Relaxed point defects in RuSi2 (Cmce)

Each is one defect in a periodic cell, named by the atoms that it adds and removes. Nearby atoms may have rearranged, and its site needn't be the most stable one. Unless it was free, the lattice is the bulk crystal's, which may come from another functional.

Ru in place of one Si atom (Ru25Si47, charge +2, atomic moments summing to 1.6 μB), loosely relaxed in r2SCAN:
72
Lattice="10.1361 0 0 5.0681 -4.0356 -8.1722 0 8.0712 -8.1722" pbc="T T T"
Ru 7.248 4.023 -16.306
Si 8.883 3.57 -14.493
Si 11.441 3.601 -14.524
Si 13.897 3.632 -14.084
Si 6.279 3.66 -14.047
Ru 5.049 1.52 -13.737
Si 8.818 1.81 -12.692
Si 11.414 1.79 -12.699
Si 3.789 5.81 -12.698
Ru 12.3 4.01 -12.253
Ru 7.95 4.059 -12.255
Ru 7.238 0.016 -12.233
Si 13.892 2.23 -11.785
Si 6.339 2.259 -11.786
Si 8.834 6.276 -11.796
Si 11.455 6.273 -11.795
Ru 10.118 2.513 -10.751
Ru 5.072 6.519 -10.745
Si 8.844 0.404 -10.393
Si 11.418 0.421 -10.431
Si 3.789 4.426 -10.44
Si 6.333 4.427 -10.42
Si 6.336 0.42 -9.996
Si 13.905 0.407 -9.993
Si 8.846 4.439 -9.979
Si 11.423 4.455 -10.015
Ru 10.156 -1.52 -9.688
Ru 10.155 6.542 -9.653
Ru 5.057 2.495 -9.645
Si 13.888 -1.787 -8.654
Si 3.79 6.264 -8.655
Si 6.325 -1.802 -8.65
Si 8.827 2.223 -8.619
Si 11.419 2.246 -8.628
Si 6.376 6.247 -8.627
Ru 12.298 -0.002 -8.169
Ru 2.886 4.047 -8.178
Ru 7.242 4.013 -8.158
Ru 7.933 -0.035 -8.145
Si 8.967 -2.28 -7.851
Si 11.471 -2.253 -7.707
Si 3.752 1.803 -7.71
Si 6.341 1.786 -7.697
Si 1.291 5.829 -7.682
Si 8.845 5.83 -7.714
Ru 4.98 -2.5 -6.712
Ru 10.155 1.542 -6.674
Ru 5.066 5.556 -6.677
Si 3.749 -0.417 -6.326
Si 6.23 -0.332 -6.314
Si 1.289 3.647 -6.334
Si 8.846 3.624 -6.324
Ru 7.564 -2.189 -6.059
Si 11.43 -0.412 -5.915
Si 8.942 -0.316 -5.87
Si 3.761 3.639 -5.914
Si 6.342 3.625 -5.913
Ru 10.197 -2.555 -5.563
Ru 5.025 1.551 -5.569
Si 1.306 1.814 -4.535
Si 8.844 1.816 -4.522
Ru 2.89 0.024 -4.083
Ru 7.311 0.012 -4.108
Ru 7.952 4.035 -4.085
Si 6.366 2.221 -3.634
Si 3.776 2.259 -3.623
Ru 10.13 2.51 -2.592
Si 1.299 0.407 -2.251
Si 8.864 0.398 -2.249
Si 3.804 0.386 -1.858
Si 6.373 0.39 -1.882
Ru 7.952 -0.007 -0.019

Ru in place of one Si atom (Ru25Si47, charge +4), relaxed in r2SCAN:
72
Lattice="10.1361 0 0 5.0681 -4.0356 -8.1722 0 8.0712 -8.1722" pbc="T T T"
Ru 7.25 4.019 -16.306
Si 8.886 3.569 -14.493
Si 11.441 3.609 -14.527
Si 6.283 3.647 -14.052
Si 13.892 3.631 -14.082
Ru 5.047 1.522 -13.742
Si 8.814 1.811 -12.688
Si 11.408 1.792 -12.693
Si 3.746 5.817 -12.683
Ru 13.023 0.004 -12.261
Ru 12.295 4.011 -12.257
Ru 7.933 4.071 -12.258
Ru 7.238 0.016 -12.223
Si 13.885 2.226 -11.785
Si 6.332 2.253 -11.784
Si 8.821 6.276 -11.789
Ru 5.09 6.508 -10.77
Ru 10.113 2.513 -10.749
Si 8.848 0.404 -10.387
Si 11.419 0.419 -10.437
Si 3.788 4.419 -10.444
Si 6.33 4.414 -10.418
Si 6.335 0.423 -9.992
Si 13.902 0.406 -9.989
Si 8.844 4.432 -9.974
Si 11.418 4.456 -10.021
Ru 10.161 -1.524 -9.687
Ru 10.151 6.542 -9.66
Ru 5.054 2.491 -9.644
Si 6.335 -1.806 -8.653
Si 3.797 6.261 -8.672
Si 13.896 -1.781 -8.636
Si 8.824 2.221 -8.613
Si 11.412 2.239 -8.632
Si 6.376 6.24 -8.629
Ru 12.299 -0.003 -8.169
Ru 2.882 4.049 -8.184
Ru 7.243 4.019 -8.154
Ru 7.939 -0.046 -8.139
Si 8.972 -2.282 -7.864
Si 11.478 -2.254 -7.699
Si 3.752 1.809 -7.71
Si 6.342 1.788 -7.701
Si 1.291 5.817 -7.694
Si 8.85 5.833 -7.722
Ru 4.998 -2.487 -6.681
Ru 10.161 1.546 -6.668
Ru 5.065 5.561 -6.678
Si 3.755 -0.407 -6.326
Si 6.255 -0.312 -6.32
Si 8.844 3.621 -6.327
Si 1.293 3.653 -6.335
Ru 7.568 -2.215 -6.07
Si 11.431 -0.407 -5.914
Si 8.93 -0.304 -5.865
Si 3.758 3.648 -5.912
Si 6.34 3.628 -5.912
Ru 10.186 -2.555 -5.566
Ru 5.022 1.558 -5.573
Si 1.305 1.82 -4.532
Si 8.844 1.815 -4.514
Ru 2.893 0.033 -4.083
Ru 7.308 0.001 -4.108
Si 11.45 -1.79 -3.631
Si 6.369 2.222 -3.637
Si 3.782 2.26 -3.625
Ru 10.134 2.503 -2.576
Si 1.304 0.402 -2.257
Si 8.865 0.404 -2.244
Si 3.81 0.371 -1.862
Si 6.374 0.39 -1.884
Ru 7.953 -0.005 -0.017

Ru in place of one Si atom (Ru25Si47, charge -2), relaxed in r2SCAN:
72
Lattice="10.1361 0 0 5.0681 -4.0356 -8.1722 0 8.0712 -8.1722" pbc="T T T"
Ru 7.232 4.038 -16.292
Si 8.881 3.563 -14.498
Si 11.441 3.588 -14.514
Si 13.914 3.641 -14.086
Si 6.306 3.701 -14.015
Ru 5.059 1.522 -13.734
Si 8.851 1.769 -12.713
Si 11.432 1.789 -12.71
Si 3.92 5.818 -12.699
Ru 13.023 0.002 -12.257
Ru 8.033 3.967 -12.261
Ru 7.236 0.001 -12.241
Ru 12.32 4.015 -12.247
Si 13.915 2.248 -11.788
Si 6.372 2.262 -11.795
Si 8.776 6.237 -11.823
Si 11.449 6.264 -11.785
Ru 10.137 2.498 -10.754
Ru 4.996 6.561 -10.68
Si 6.355 4.505 -10.501
Si 8.842 0.401 -10.4
Si 11.421 0.419 -10.429
Si 3.787 4.457 -10.421
Si 6.343 0.419 -10.008
Si 13.914 0.417 -10.003
Si 8.843 4.44 -10.009
Si 11.425 4.451 -10.005
Ru 10.143 -1.509 -9.684
Ru 5.074 2.513 -9.661
Ru 10.147 6.539 -9.645
Si 13.876 -1.798 -8.677
Si 6.314 -1.796 -8.644
Si 8.837 2.225 -8.63
Si 11.425 2.247 -8.637
Si 3.771 6.273 -8.62
Si 6.349 6.255 -8.64
Ru 7.924 -0.026 -8.155
Ru 12.3 -0.003 -8.176
Ru 2.881 4.041 -8.165
Ru 7.25 4.006 -8.174
Si 8.963 -2.273 -7.803
Si 11.457 -2.256 -7.717
Si 3.757 1.801 -7.721
Si 6.344 1.784 -7.701
Si 8.834 5.826 -7.712
Si 1.288 5.853 -7.665
Ru 4.957 -2.514 -6.766
Ru 10.162 1.551 -6.688
Ru 5.08 5.525 -6.675
Si 3.736 -0.44 -6.326
Si 6.203 -0.36 -6.29
Si 1.288 3.645 -6.332
Si 8.851 3.63 -6.329
Ru 7.552 -2.156 -6.026
Si 11.421 -0.418 -5.913
Si 8.924 -0.3 -5.861
Si 3.768 3.623 -5.915
Si 6.352 3.616 -5.919
Ru 10.215 -2.56 -5.555
Ru 5.025 1.545 -5.568
Si 1.296 1.803 -4.539
Si 8.837 1.81 -4.533
Ru 2.871 0.016 -4.079
Ru 7.302 0.033 -4.078
Si 3.766 2.245 -3.62
Si 6.368 2.221 -3.628
Ru 10.126 2.52 -2.605
Si 8.851 0.387 -2.255
Si 1.277 0.41 -2.237
Si 6.347 0.371 -1.877
Si 3.768 0.415 -1.823
Ru 7.939 -0.011 -0.021

Ru in place of one Si atom (Ru25Si47, charge -4), loosely relaxed in r2SCAN:
72
Lattice="10.1361 0 0 5.0681 -4.0356 -8.1722 0 8.0712 -8.1722" pbc="T T T"
Si 8.905 3.598 -14.594
Si 11.435 3.594 -14.563
Si 6.403 3.64 -14.094
Si 13.927 3.608 -14.111
Ru 5.074 1.528 -13.752
Si 8.896 1.761 -12.772
Si 11.445 1.788 -12.736
Si 6.275 5.777 -12.604
Ru 8.131 3.947 -12.425
Ru 7.24 0.021 -12.261
Ru 12.321 4.027 -12.283
Ru 13.02 -0.011 -12.234
Si 6.34 2.321 -11.808
Si 13.923 2.251 -11.783
Si 8.795 6.204 -11.813
Si 11.414 6.271 -11.812
Ru 10.169 2.516 -10.776
Ru 4.9 6.745 -10.774
Ru 6.359 4.457 -10.624
Si 8.841 0.443 -10.428
Si 11.416 0.428 -10.418
Si 3.912 4.467 -10.446
Si 6.331 0.425 -10.025
Si 13.894 0.395 -9.981
Si 8.728 4.466 -10.038
Si 11.425 4.46 -10.032
Ru 10.119 -1.489 -9.665
Ru 10.141 6.558 -9.686
Ru 5.002 2.4 -9.594
Si 6.357 6.109 -8.832
Si 3.757 6.287 -8.658
Si 6.335 -1.785 -8.627
Si 13.895 -1.813 -8.635
Si 11.417 2.244 -8.635
Si 8.846 2.254 -8.639
Ru 7.219 -4.019 -8.183
Ru 7.947 0 -8.182
Ru 12.286 -0.022 -8.159
Ru 2.861 4.038 -8.168
Ru 7.313 3.976 -8.039
Si 11.428 -2.26 -7.731
Si 8.839 -2.234 -7.724
Si 3.742 1.776 -7.7
Si 6.35 1.784 -7.694
Si 1.285 5.845 -7.725
Si 8.843 5.819 -7.732
Ru 5.049 -2.51 -6.675
Ru 10.132 1.519 -6.681
Ru 5.09 5.541 -6.717
Si 3.757 -0.418 -6.325
Si 6.334 -0.428 -6.325
Si 1.282 3.636 -6.344
Si 8.859 3.615 -6.296
Si 8.846 -0.426 -5.927
Si 11.402 -0.41 -5.925
Si 3.787 3.625 -5.942
Si 6.346 3.605 -5.906
Ru 10.17 -2.508 -5.619
Ru 5.038 1.51 -5.554
Si 1.27 1.823 -4.556
Si 3.732 -2.217 -4.536
Si 8.831 1.789 -4.549
Ru 2.835 0.04 -4.103
Ru 7.236 -0.009 -4.108
Si 6.353 2.228 -3.612
Si 3.751 2.267 -3.634
Ru 10.112 2.511 -2.597
Si 1.252 0.424 -2.263
Si 8.826 0.384 -2.279
Si 6.319 0.4 -1.824
Si 3.722 0.498 -1.832
Ru 7.962 -0.017 -0.04

Ru in place of one Si atom (Ru25Si47, charge +3, atomic moments summing to 0.8 μB), relaxed in r2SCAN:
72
Lattice="10.1361 0 0 5.0681 -4.0356 -8.1722 0 8.0712 -8.1722" pbc="T T T"
Ru 7.253 4.012 -16.312
Si 8.881 3.572 -14.492
Si 11.44 3.614 -14.524
Si 6.281 3.643 -14.056
Si 13.893 3.624 -14.078
Ru 5.045 1.516 -13.736
Si 8.813 1.816 -12.69
Si 11.411 1.788 -12.693
Si 3.745 5.811 -12.683
Ru 12.292 4.008 -12.25
Ru 7.935 4.078 -12.262
Ru 7.236 0.019 -12.226
Si 13.887 2.225 -11.786
Si 6.333 2.26 -11.787
Si 8.84 6.273 -11.783
Si 11.445 6.278 -11.796
Ru 10.114 2.517 -10.752
Ru 5.081 6.511 -10.764
Si 8.848 0.407 -10.392
Si 11.418 0.42 -10.435
Si 3.788 4.421 -10.442
Si 6.334 4.418 -10.422
Si 6.339 0.42 -9.992
Si 13.905 0.406 -9.987
Si 8.844 4.442 -9.975
Si 11.42 4.456 -10.014
Ru 10.163 -1.52 -9.695
Ru 10.155 6.543 -9.65
Ru 5.057 2.493 -9.645
Si 3.792 6.259 -8.668
Si 6.341 -1.801 -8.633
Si 13.895 -1.785 -8.64
Si 8.827 2.224 -8.616
Si 11.415 2.24 -8.63
Si 6.372 6.242 -8.629
Ru 12.3 -0.005 -8.169
Ru 2.885 4.043 -8.182
Ru 7.242 4.02 -8.153
Ru 7.939 -0.039 -8.146
Si 8.981 -2.29 -7.872
Si 11.469 -2.253 -7.706
Si 3.752 1.806 -7.711
Si 6.344 1.789 -7.7
Si 1.292 5.821 -7.684
Si 8.852 5.833 -7.713
Ru 4.978 -2.49 -6.683
Ru 10.162 1.543 -6.67
Ru 5.065 5.562 -6.678
Si 3.749 -0.406 -6.324
Si 6.242 -0.313 -6.32
Si 1.29 3.649 -6.333
Si 8.848 3.616 -6.322
Ru 7.561 -2.19 -6.113
Si 11.429 -0.411 -5.916
Si 8.937 -0.313 -5.867
Si 3.757 3.646 -5.91
Si 6.341 3.629 -5.912
Ru 10.182 -2.551 -5.562
Ru 5.024 1.557 -5.57
Si 1.304 1.819 -4.535
Si 8.848 1.813 -4.515
Ru 2.887 0.03 -4.083
Ru 7.317 0.004 -4.113
Ru 7.956 4.034 -4.084
Si 6.373 2.22 -3.638
Si 3.78 2.261 -3.624
Ru 10.135 2.501 -2.575
Si 1.303 0.403 -2.249
Si 8.864 0.396 -2.244
Si 3.81 0.379 -1.865
Si 6.377 0.388 -1.89
Ru 7.951 -0.008 -0.016

Ru in place of one Si atom (Ru25Si47, charge +1, atomic moments summing to 0.8 μB), loosely relaxed in r2SCAN:
72
Lattice="10.1361 0 0 5.0681 -4.0356 -8.1722 0 8.0712 -8.1722" pbc="T T T"
Ru 7.245 4.03 -16.302
Si 8.883 3.57 -14.493
Si 11.44 3.591 -14.522
Si 13.9 3.641 -14.093
Si 6.277 3.68 -14.038
Ru 5.052 1.525 -13.739
Si 8.822 1.807 -12.694
Si 11.416 1.791 -12.703
Si 3.838 5.808 -12.712
Ru 12.308 4.01 -12.254
Ru 7.238 0.016 -12.238
Ru 7.959 4.045 -12.247
Si 13.896 2.234 -11.781
Si 6.341 2.26 -11.785
Si 11.468 6.268 -11.798
Ru 10.121 2.511 -10.749
Ru 5.063 6.524 -10.724
Si 8.84 0.403 -10.394
Si 11.417 0.423 -10.429
Si 3.789 4.428 -10.437
Si 6.33 4.434 -10.415
Si 6.332 0.421 -9.999
Si 13.906 0.408 -9.999
Si 8.846 4.438 -9.982
Si 11.426 4.454 -10.014
Ru 10.148 -1.518 -9.682
Ru 10.154 6.54 -9.656
Ru 5.057 2.496 -9.645
Si 6.312 -1.805 -8.665
Si 13.882 -1.79 -8.667
Si 8.825 2.222 -8.621
Si 11.42 2.25 -8.627
Si 3.79 6.268 -8.643
Si 6.377 6.252 -8.625
Ru 12.296 0.001 -8.17
Ru 7.242 4.006 -8.16
Ru 2.884 4.051 -8.173
Ru 7.926 -0.033 -8.147
Si 8.956 -2.271 -7.83
Si 11.472 -2.254 -7.708
Si 3.753 1.801 -7.709
Si 6.338 1.783 -7.694
Si 1.289 5.837 -7.68
Si 8.838 5.826 -7.715
Ru 4.978 -2.51 -6.742
Ru 10.15 1.542 -6.675
Ru 5.065 5.548 -6.673
Si 3.749 -0.429 -6.329
Si 6.219 -0.35 -6.308
Si 1.288 3.649 -6.334
Si 8.845 3.629 -6.326
Ru 7.564 -2.18 -6.017
Si 11.432 -0.413 -5.917
Si 8.95 -0.321 -5.873
Si 3.766 3.63 -5.917
Si 6.341 3.619 -5.913
Ru 10.21 -2.557 -5.564
Ru 5.026 1.544 -5.567
Si 1.309 1.81 -4.536
Si 8.842 1.819 -4.53
Ru 2.893 0.019 -4.085
Ru 7.309 0.019 -4.103
Ru 7.949 4.034 -4.084
Si 8.833 -1.794 -3.637
Si 6.359 2.22 -3.63
Si 3.772 2.258 -3.623
Ru 10.126 2.517 -2.608
Si 1.296 0.411 -2.254
Si 8.865 0.4 -2.254
Si 6.368 0.39 -1.875
Si 3.799 0.391 -1.849
Ru 7.951 -0.006 -0.024

Ru in place of one Si atom (Ru25Si47, charge -1, atomic moments summing to 0.8 μB), relaxed in r2SCAN:
72
Lattice="10.1361 0 0 5.0681 -4.0356 -8.1722 0 8.0712 -8.1722" pbc="T T T"
Ru 7.239 4.034 -16.296
Si 8.881 3.569 -14.495
Si 11.441 3.59 -14.517
Si 13.908 3.634 -14.085
Si 6.295 3.696 -14.021
Ru 5.055 1.52 -13.735
Si 8.84 1.787 -12.706
Si 11.426 1.787 -12.708
Si 3.865 5.809 -12.704
Ru 8.007 3.999 -12.256
Ru 7.236 0.008 -12.242
Ru 12.311 4.01 -12.247
Si 13.907 2.24 -11.788
Si 6.361 2.262 -11.793
Si 8.807 6.251 -11.82
Si 11.451 6.265 -11.784
Ru 10.132 2.505 -10.753
Ru 5.022 6.549 -10.704
Si 6.345 4.474 -10.465
Si 8.841 0.403 -10.4
Si 11.42 0.423 -10.428
Si 3.789 4.442 -10.43
Si 6.34 0.417 -10.005
Si 13.911 0.412 -10.001
Si 8.846 4.443 -9.999
Si 11.426 4.453 -10.006
Ru 10.147 -1.51 -9.687
Ru 5.068 2.506 -9.656
Ru 10.153 6.54 -9.644
Si 13.877 -1.797 -8.673
Si 6.314 -1.799 -8.64
Si 8.834 2.224 -8.628
Si 11.425 2.25 -8.631
Si 3.778 6.273 -8.63
Si 6.363 6.254 -8.635
Ru 7.925 -0.025 -8.155
Ru 12.299 -0.001 -8.173
Ru 2.885 4.046 -8.17
Ru 7.246 4.006 -8.17
Si 8.968 -2.275 -7.814
Si 11.46 -2.254 -7.715
Si 3.755 1.8 -7.718
Si 6.343 1.784 -7.701
Si 1.29 5.85 -7.664
Si 8.838 5.825 -7.71
Ru 4.953 -2.512 -6.749
Ru 10.155 1.545 -6.681
Ru 5.075 5.536 -6.677
Si 3.738 -0.432 -6.326
Si 6.204 -0.355 -6.302
Si 1.287 3.644 -6.333
Si 8.849 3.628 -6.327
Ru 7.559 -2.152 -6.04
Si 11.425 -0.418 -5.914
Si 8.937 -0.312 -5.871
Si 3.767 3.627 -5.917
Si 6.348 3.618 -5.919
Ru 10.216 -2.56 -5.555
Ru 5.027 1.546 -5.569
Si 1.301 1.806 -4.538
Si 8.838 1.812 -4.528
Ru 2.879 0.017 -4.08
Ru 7.303 0.025 -4.091
Ru 7.952 4.033 -4.084
Si 6.364 2.22 -3.628
Si 3.768 2.253 -3.622
Ru 10.126 2.515 -2.605
Si 8.855 0.384 -2.255
Si 1.285 0.411 -2.239
Si 6.358 0.384 -1.873
Si 3.782 0.412 -1.836
Ru 7.944 -0.011 -0.02

Ru in place of one Si atom (Ru25Si47, charge -3, atomic moments summing to 2.7 μB), relaxed in r2SCAN:
72
Lattice="10.1361 0 0 5.0681 -4.0356 -8.1722 0 8.0712 -8.1722" pbc="T T T"
Si 8.894 3.603 -14.591
Si 11.433 3.601 -14.549
Si 6.38 3.63 -14.106
Si 13.924 3.607 -14.107
Ru 5.07 1.532 -13.738
Si 8.873 1.78 -12.761
Si 11.435 1.787 -12.735
Si 6.337 5.818 -12.68
Ru 8.1 3.991 -12.423
Ru 7.237 0.018 -12.259
Ru 12.32 4.024 -12.276
Si 13.918 2.233 -11.777
Si 6.373 2.31 -11.782
Si 8.817 6.234 -11.819
Si 11.422 6.267 -11.81
Ru 10.16 2.507 -10.779
Ru 4.941 6.71 -10.771
Ru 6.328 4.491 -10.598
Si 8.84 0.432 -10.428
Si 11.417 0.425 -10.422
Si 3.858 4.438 -10.431
Si 6.337 0.412 -10.02
Si 13.894 0.39 -9.988
Si 8.739 4.436 -10.043
Si 11.412 4.454 -10.028
Ru 10.123 -1.496 -9.666
Ru 10.13 6.551 -9.685
Ru 5.011 2.384 -9.586
Si 6.364 6.176 -8.773
Si 3.753 6.286 -8.661
Si 6.339 -1.789 -8.633
Si 13.895 -1.811 -8.638
Si 8.852 2.241 -8.643
Si 11.422 2.244 -8.634
Ru 7.954 -0.005 -8.179
Ru 12.289 -0.022 -8.163
Ru 2.857 4.047 -8.167
Ru 7.959 8.052 -8.205
Ru 7.286 3.958 -8.085
Si 11.429 -2.256 -7.727
Si 8.84 -2.237 -7.726
Si 3.739 1.781 -7.692
Si 6.345 1.766 -7.687
Si 1.278 5.841 -7.725
Si 8.841 5.809 -7.727
Ru 5.052 -2.508 -6.682
Ru 10.136 1.52 -6.684
Ru 5.08 5.551 -6.717
Si 3.76 -0.418 -6.327
Si 6.338 -0.415 -6.337
Si 1.278 3.637 -6.339
Si 8.851 3.618 -6.312
Si 8.851 -0.419 -5.928
Si 11.408 -0.414 -5.927
Si 3.783 3.631 -5.938
Si 6.346 3.614 -5.917
Ru 10.164 -2.51 -5.614
Ru 5.043 1.514 -5.554
Si 1.276 1.815 -4.552
Si 8.835 1.794 -4.555
Si 3.753 -2.23 -4.536
Ru 2.846 0.027 -4.101
Ru 7.235 0.009 -4.107
Ru 7.951 4.026 -4.076
Si 6.35 2.239 -3.617
Si 3.752 2.262 -3.634
Ru 10.112 2.505 -2.599
Si 1.255 0.417 -2.264
Si 8.828 0.389 -2.274
Si 6.327 0.412 -1.83
Si 3.73 0.482 -1.834
Ru 2.149 0.011 -0.012

Si in place of one Ru atom (Ru23Si49, charge -2), loosely relaxed in r2SCAN:
72
Lattice="10.1361 0 0 5.0681 -4.0356 -8.1722 0 8.0712 -8.1722" pbc="T T T"
Si 8.84 3.61 -14.498
Si 11.43 3.611 -14.516
Si 6.32 3.674 -14.085
Si 13.953 3.676 -14.102
Ru 5.069 1.512 -13.765
Si 8.838 1.795 -12.72
Si 11.428 1.794 -12.719
Si 3.779 5.815 -12.698
Si 6.366 5.808 -12.687
Ru 12.302 4.028 -12.252
Ru 7.98 4.033 -12.237
Si 6.362 2.235 -11.806
Si 13.919 2.238 -11.806
Ru 10.138 2.506 -10.764
Ru 5.075 6.541 -10.754
Si 8.854 0.401 -10.428
Si 11.42 0.414 -10.423
Si 3.782 4.435 -10.418
Si 6.361 4.446 -10.417
Si 6.352 0.406 -10.023
Si 13.921 0.407 -10.013
Si 8.857 4.446 -9.993
Si 11.421 4.45 -10.008
Ru 10.14 -1.522 -9.668
Ru 5.069 2.505 -9.67
Ru 10.138 6.551 -9.665
Si 6.324 -1.785 -8.583
Si 13.954 -1.779 -8.59
Si 8.845 2.232 -8.639
Si 11.428 2.233 -8.629
Si 3.787 6.265 -8.641
Si 6.356 6.259 -8.622
Ru 7.968 0.001 -8.19
Ru 12.31 0.005 -8.171
Ru 2.886 4.034 -8.177
Ru 7.248 4.017 -8.169
Ru 2.223 8.035 -8.194
Si 8.842 -2.251 -7.722
Si 11.434 -2.247 -7.714
Si 3.778 1.802 -7.725
Si 6.364 1.793 -7.718
Si 1.31 5.847 -7.699
Si 8.83 5.849 -7.711
Si 5.086 -2.473 -6.653
Ru 10.135 1.516 -6.683
Ru 5.066 5.543 -6.669
Si 3.793 -0.393 -6.362
Si 6.354 -0.386 -6.354
Si 1.281 3.623 -6.349
Si 8.852 3.62 -6.338
Si 8.853 -0.434 -5.93
Si 11.426 -0.423 -5.925
Si 3.782 3.616 -5.921
Si 6.359 3.623 -5.925
Ru 10.143 -2.527 -5.568
Ru 5.08 1.55 -5.573
Si 8.845 1.791 -4.55
Si 1.29 1.793 -4.548
Ru 2.882 0.004 -4.101
Ru 7.251 0.006 -4.099
Ru 2.177 4.032 -4.095
Ru 7.955 4.043 -4.095
Si 8.847 -1.789 -3.623
Si 11.437 -1.79 -3.626
Si 3.776 2.235 -3.632
Si 6.367 2.242 -3.62
Ru 10.136 2.495 -2.61
Si 1.294 0.426 -2.234
Si 8.839 0.428 -2.242
Si 6.352 0.416 -1.855
Si 3.782 0.406 -1.844
Ru 7.914 -0.013 -0.043

Si in place of one Ru atom (Ru23Si49, charge -4), relaxed in r2SCAN:
72
Lattice="10.1361 0 0 5.0681 -4.0356 -8.1722 0 8.0712 -8.1722" pbc="T T T"
Si 8.891 3.579 -14.497
Si 11.456 3.619 -14.501
Si 6.387 3.611 -14.199
Si 13.93 3.625 -14.077
Ru 5.052 1.548 -13.738
Si 8.827 1.782 -12.713
Si 11.432 1.799 -12.689
Si 6.33 5.818 -12.718
Ru 7.934 4.034 -12.265
Ru 12.301 4.061 -12.241
Si 13.884 2.231 -11.806
Si 6.334 2.25 -11.811
Ru 10.095 2.497 -10.762
Ru 5.042 6.541 -10.732
Si 8.822 0.406 -10.41
Si 11.41 0.43 -10.422
Si 3.756 4.449 -10.407
Si 6.332 4.453 -10.423
Si 6.322 0.408 -10.016
Si 13.893 0.413 -10.003
Si 8.813 4.439 -10.016
Si 11.381 4.452 -10.005
Ru 10.172 -1.484 -9.709
Ru 5.061 2.51 -9.665
Ru 10.027 6.519 -9.721
Si 6.381 -1.815 -8.602
Si 13.91 -1.778 -8.61
Si 8.814 2.242 -8.628
Si 11.399 2.246 -8.63
Si 3.801 6.256 -8.573
Si 6.364 6.272 -8.6
Ru 7.937 0.042 -8.163
Ru 12.296 0.032 -8.157
Ru 2.868 4.007 -8.175
Ru 7.221 4.016 -8.172
Si 2.333 8.054 -8.176
Si 8.872 -2.266 -7.775
Si 1.293 5.86 -7.764
Si 11.449 -2.229 -7.74
Si 3.762 1.802 -7.715
Si 6.347 1.799 -7.702
Si 8.846 5.819 -7.732
Ru 10.12 1.525 -6.676
Ru 4.987 -2.492 -6.629
Ru 5.097 5.51 -6.637
Si 6.328 -0.423 -6.351
Si 3.756 -0.407 -6.326
Si 1.258 3.63 -6.337
Si 8.836 3.644 -6.33
Si 8.827 -0.436 -5.941
Si 11.412 -0.408 -5.92
Si 3.76 3.612 -5.923
Si 6.352 3.606 -5.909
Ru 10.149 -2.514 -5.596
Ru 5.06 1.523 -5.576
Si 8.809 1.786 -4.556
Si 3.747 -2.233 -4.526
Si 1.26 1.789 -4.525
Ru 2.889 0.014 -4.092
Ru 7.223 -0.013 -4.111
Ru 2.147 4.031 -4.085
Ru 7.918 4.011 -4.067
Si 8.816 -1.799 -3.66
Si 11.4 -1.77 -3.627
Si 6.359 2.23 -3.626
Si 3.761 2.255 -3.639
Ru 10.063 2.517 -2.618
Si 8.845 0.412 -2.27
Si 1.324 0.46 -2.156
Si 6.369 0.403 -1.85
Si 3.817 0.492 -1.849
Ru 7.96 -0.001 -0.009

Si in place of one Ru atom (Ru23Si49, charge +1, atomic moments summing to 0.7 μB), loosely relaxed in r2SCAN:
72
Lattice="10.1361 0 0 5.0681 -4.0356 -8.1722 0 8.0712 -8.1722" pbc="T T T"
Si 11.43 3.646 -14.508
Si 8.847 3.672 -14.456
Si 6.379 3.572 -14.056
Si 13.913 3.621 -14.095
Ru 5.054 1.526 -13.755
Si 8.822 1.796 -12.693
Si 11.407 1.803 -12.714
Ru 13 0.002 -12.255
Ru 12.305 4.028 -12.252
Ru 7.956 4.045 -12.233
Si 6.347 2.238 -11.787
Si 13.894 2.232 -11.797
Si 11.433 6.286 -11.782
Ru 10.121 2.5 -10.755
Ru 5.067 6.531 -10.789
Si 8.834 0.387 -10.411
Si 11.394 0.388 -10.413
Si 3.778 4.431 -10.44
Si 6.343 4.451 -10.414
Si 6.334 0.429 -10.022
Si 13.899 0.404 -10.005
Si 8.846 4.454 -9.989
Si 11.412 4.451 -10.016
Ru 5.06 2.507 -9.663
Ru 10.127 6.563 -9.656
Ru 10.078 -1.584 -9.638
Si 6.372 -1.772 -8.654
Si 3.783 6.285 -8.706
Si 13.912 -1.8 -8.625
Si 8.825 2.233 -8.631
Si 11.415 2.238 -8.633
Si 6.365 6.281 -8.634
Ru 7.941 -0.016 -8.17
Ru 12.305 -0.005 -8.173
Ru 7.229 4.027 -8.162
Ru 2.869 4.061 -8.182
Si 1.962 8.061 -8.162
Si 11.448 -2.248 -7.702
Si 3.761 1.808 -7.723
Si 6.349 1.794 -7.704
Si 1.295 5.808 -7.692
Si 8.836 5.831 -7.728
Si 8.885 -2.247 -7.628
Ru 5.08 -2.536 -6.688
Ru 10.122 1.521 -6.689
Ru 5.007 5.623 -6.704
Si 3.779 -0.42 -6.343
Si 6.344 -0.413 -6.338
Si 1.263 3.606 -6.337
Si 8.829 3.622 -6.331
Si 8.844 -0.399 -5.902
Si 11.416 -0.407 -5.927
Si 3.763 3.643 -5.936
Si 6.322 3.66 -5.928
Ru 5.058 1.537 -5.59
Ru 10.168 -2.493 -5.534
Si 3.773 -2.25 -4.56
Si 6.367 -2.24 -4.553
Si 1.279 1.801 -4.563
Si 8.828 1.801 -4.551
Ru 2.893 0.009 -4.115
Ru 7.234 0.008 -4.095
Ru 2.164 4.033 -4.088
Si 3.762 2.249 -3.66
Si 8.845 -1.781 -3.615
Si 6.343 2.233 -3.622
Ru 10.13 2.501 -2.59
Si 8.84 0.406 -2.258
Si 1.318 0.454 -2.28
Si 3.77 0.388 -1.887
Si 6.356 0.392 -1.848
Ru 7.962 0.004 -0.008
